Relaxed surfaces of CdSnSbP (I212121)

Miller indices refer to the conventional cell with roughly a = 6.2 Å, b = 6.2 Å, c = 12.3 Å. A slab's termination, or an adsorbate's site, needn't be the most stable one. Unless it was free, the lattice is the bulk crystal's, which may come from another functional.

A (001) slab (12 Cd, 12 P, 12 Sb and 12 Sn atoms), relaxed in r2SCAN+rVV10:
48
Lattice="6.2664 0 0 0 12.2514 0 0 0 32.8178" pbc="T T F"
Sb 2.629 2.095 7.073
Sb 0.557 4.085 7.087
Sn 4.713 3.098 8.769
Cd 1.815 0.414 9.113
Cd 1.307 5.81 9.118
Sn 3.946 8.509 9.106
P 3.276 10.773 10.124
P 6.148 7.673 10.242
P 6.081 1.511 10.28
P 3.347 4.69 10.28
Cd 1.613 3.074 11.434
Cd 1.597 9.217 11.449
Sn 4.704 12.205 11.725
Sn 4.794 6.124 11.798
Sb 3.138 1.622 13.308
Sb 3.149 7.773 13.326
Sb 0.051 10.592 13.325
Sb 0.094 4.454 13.36
Sn 1.582 0.01 14.962
Sn 1.619 6.123 14.977
Cd 4.71 3.054 15.118
Cd 4.733 9.181 15.139
P 0.105 1.531 16.409
P 3.076 4.583 16.423
P 0.138 7.657 16.409
P 3.076 10.731 16.395
Cd 4.71 0.008 17.7
Cd 4.733 6.133 17.679
Sn 1.619 9.191 17.841
Sn 1.582 3.053 17.856
Sb 3.138 1.441 19.51
Sb 0.051 4.722 19.492
Sb 3.149 7.542 19.492
Sb 0.094 10.86 19.457
Sn 4.794 9.19 21.02
Sn 4.704 3.109 21.093
Cd 1.597 6.097 21.369
Cd 1.613 12.241 21.384
P 6.081 1.552 22.537
P 3.347 10.624 22.538
P 6.148 7.641 22.576
P 3.276 4.541 22.693
Cd 1.815 2.649 23.705
Sn 3.946 6.805 23.712
Cd 1.307 9.504 23.7
Sn 4.713 12.216 24.049
Sb 2.629 0.968 25.745
Sb 0.557 11.229 25.731

A (001) slab (6 Cd, 6 P, 6 Sb and 6 Sn atoms), relaxed in r2SCAN+rVV10 with the first 12 atoms held:
24
Lattice="6.1257 0 0 0 6.2664 0 0 0 31.1904" pbc="T T F"
Cd 3.063 1.567 11.531
Sn 0 4.7 11.709
Sb 1.623 0 13.336
Sb 4.502 3.133 13.336
Sn 0 1.567 14.963
Cd 3.063 4.7 15.141
P 4.594 0.102 16.409
P 1.531 3.031 16.409
Cd 0 4.7 17.676
Sn 3.063 1.567 17.854
Sb 1.44 0 19.482
Sb 4.686 3.133 19.482
Sb 5.153 3.666 7.077
Sb 0.973 5.731 7.078
Sn 3.064 4.699 8.817
Cd 0 1.565 8.869
P 1.552 3.177 10.284
P 4.572 6.222 10.284
Sn 3.052 4.652 21.111
Cd 6.069 1.566 21.299
P 1.402 3.378 22.591
P 4.535 6.159 22.592
Cd 2.488 1.203 23.288
Sn 0.438 5.346 24.014

A (011) slab (12 Cd, 12 P, 12 Sb and 12 Sn atoms), relaxed in r2SCAN+rVV10 with the first 24 atoms held:
48
Lattice="7.5479 0 0 2.5764 11.1974 0 0 0 31.1284" pbc="T T F"
P 6.942 4.758 11.862
P 4.456 10.356 11.862
Cd 1.74 4.124 12.773
Cd 6.802 9.722 12.773
Sb 5.762 0.782 13.348
Sb 3.276 6.381 13.348
Cd 0.919 0.408 13.924
Cd 5.981 6.007 13.924
P 2.022 2.573 14.835
P 7.084 8.172 14.835
Sn 4.429 1.966 15.483
Sn 1.943 7.565 15.483
Sb 5.745 4.327 16.14
Sb 3.26 9.926 16.14
Sn 8.38 3.72 16.796
Sn 5.894 9.319 16.796
P 4.481 0.314 17.445
P 1.995 5.913 17.445
Cd 4.341 5.279 18.356
Cd 9.404 10.877 18.356
Sb 0.815 1.937 18.931
Sb 5.878 7.536 18.931
Cd 3.52 1.563 19.507
Cd 8.582 7.162 19.507
Sb 2.931 0.135 7.276
Sb 7.47 4.01 7.81
Cd 4.845 8.851 8.042
Cd 2.458 4.959 8.738
Cd 7.94 11.077 8.67
P 7.137 1.785 9.202
P 4.247 6.825 9.312
Sn 6.77 6.092 9.721
Sn 1.907 0.751 9.851
Sb 8.094 8.732 10.321
Sb 3.212 3.08 10.618
Sn 5.856 2.607 11.273
Sn 3.16 8.214 11.254
P 9.587 9.271 20.314
P 4.655 3.732 20.399
Sn 7.077 3.208 21.024
Sn 4.451 8.942 21.017
Sn 8.234 10.942 21.645
Sb 8.749 5.373 21.696
Sb 2.452 0.359 22.061
P 7.539 1.19 22.553
Sn 3.808 4.678 22.757
Cd 6.664 6.672 22.777
P 4.329 7.297 22.968

A (013) slab (12 Cd, 12 P, 12 Sb and 12 Sn atoms), relaxed in r2SCAN+rVV10 with the first 18 atoms held:
48
Lattice="6.1257 0 0 0 22.4611 0 0 0 24.6679" pbc="T T F"
Sb 1.44 3.563 10.619
Sb 4.502 14.794 10.619
Sn 3.063 1.361 11.124
Sn 0 12.592 11.124
P 4.594 10.575 11.532
P 1.531 21.805 11.532
Cd 0 8.485 11.68
Cd 3.063 19.715 11.68
Sb 4.686 6.185 12.334
Sb 1.623 17.416 12.334
Cd 0 3.886 12.988
Cd 3.063 15.117 12.988
P 4.594 1.796 13.136
P 1.531 13.027 13.136
Sn 3.063 11.01 13.544
Sn 0 22.24 13.544
Sb 1.44 8.808 14.049
Sb 4.502 20.038 14.049
Sb 2.283 21.548 7.383
P 1.467 16.934 8.02
P 4.413 5.619 8.071
Sn 2.884 18.996 8.371
Sn 5.443 7.931 8.544
Sb 1.06 12.139 8.552
Sb 4.33 0.68 8.681
Cd 5.431 3.432 8.764
Cd 2.365 14.598 8.792
Cd 0.199 21.307 9.397
P 1.606 7.983 9.66
Cd 2.833 10.342 9.685
P 4.862 19.196 9.859
Sn 2.968 5.879 10.111
Sn 0.014 17.018 10.113
Sn 3.076 6.583 14.555
Sn 6.031 17.723 14.557
P 1.799 4.405 14.808
Cd 5.896 13.26 14.983
P 4.669 15.618 15.008
Cd 3.262 2.294 15.271
Cd 5.428 9.004 15.876
Cd 2.368 20.17 15.904
Sb 1.267 0.46 15.987
Sb 4.123 11.463 16.116
Sn 2.38 15.67 16.124
Sn 5.947 4.606 16.297
P 4.53 6.667 16.648
P 1.35 17.983 16.596
Sb 5.345 2.053 17.285

A (010) slab (8 Cd, 8 P, 8 Sb and 8 Sn atoms), relaxed in r2SCAN+rVV10:
32
Lattice="6.1257 0 0 0 12.2919 0 0 0 26.9128" pbc="T T F"
Sb 5.239 8.326 6.965
P 0.998 6.636 7.434
Sn 5.459 4.77 8.291
Sn 3.08 7.54 8.777
Cd 5.53 10.273 8.931
Cd 3.214 1.654 9.737
Sb 1.238 3.414 10.119
P 4.467 6.076 10.328
Sb 1.67 9.433 10.299
P 4.743 12.175 10.525
Cd 6.123 7.543 11.59
Sn 0.136 1.494 11.889
Cd 2.909 4.862 11.903
Sn 3.127 10.924 12.118
Sb 4.41 2.999 13.398
P 1.427 6.312 13.447
P 1.635 0.166 13.466
Sb 4.779 9.145 13.514
Sn 6.062 4.778 14.795
Sn 2.927 7.64 15.024
Cd 0.154 11.008 15.01
Cd 3.066 1.397 15.323
P 4.446 6.029 16.388
Sb 1.393 3.287 16.614
P 4.721 12.222 16.585
Sb 1.825 9.56 16.794
Cd 5.974 7.8 17.176
Cd 3.658 4.127 17.982
Sn 6.109 1.394 18.136
Sn 3.73 10.916 18.622
P 2.065 0.49 19.479
Sb 3.949 2.18 19.948

A (101) slab (12 Cd, 12 P, 12 Sb and 12 Sn atoms), relaxed in r2SCAN+rVV10 with the first 26 atoms held:
48
Lattice="7.5479 0 0 -2.3454 11.402 0 0 0 31.6331" pbc="T T F"
Cd 1.682 0.954 11.867
Cd 4.284 6.655 11.867
P 0.721 3.227 12.673
P 3.323 8.928 12.673
Cd 5.923 2.463 13.478
Cd 0.977 8.164 13.478
Sb 4.519 4.826 13.961
Sb -0.427 10.527 13.961
Sn 1.885 4.306 14.688
Sn 4.486 10.007 14.688
P 5.641 0.758 15.414
P 0.695 6.459 15.414
Sn 3.235 0.246 16.14
Sn 5.836 5.947 16.14
Sb 1.901 2.576 16.867
Sb 4.503 8.277 16.867
Cd 6.745 2.089 17.35
Cd 1.798 7.79 17.35
P 5.784 4.361 18.155
P 0.837 10.062 18.155
Cd 3.437 3.597 18.96
Cd -1.509 9.298 18.96
Sb 6.98 0.259 19.444
Sb 2.034 5.96 19.444
Sn -0.601 5.44 20.171
Sn 2.001 11.141 20.171
P 3.455 1.42 7.614
Sb 1.866 10.471 8.086
Sb -0.504 3.875 8.248
Cd 1.062 1.609 8.429
Sn 4.503 3.124 9.31
Sn -0.192 9.283 9.659
P 3.253 5.333 9.799
P -1.892 11.069 9.983
Sn 0.937 4.71 10.542
Sn 3.264 10.55 10.694
Sb -0.483 7.071 11.285
Sb 4.39 1.472 11.516
P 3.06 1.842 20.82
P 5.655 7.55 20.815
Sn 0.65 1.467 21.695
Sn 3.409 6.669 21.848
Cd 4.707 3.057 22.178
Sb 1.918 9.156 22.25
Cd -0.901 9.239 22.417
Sb -0.352 3.986 22.634
Cd 3.842 10.61 23.425
P -1.42 11.372 23.715
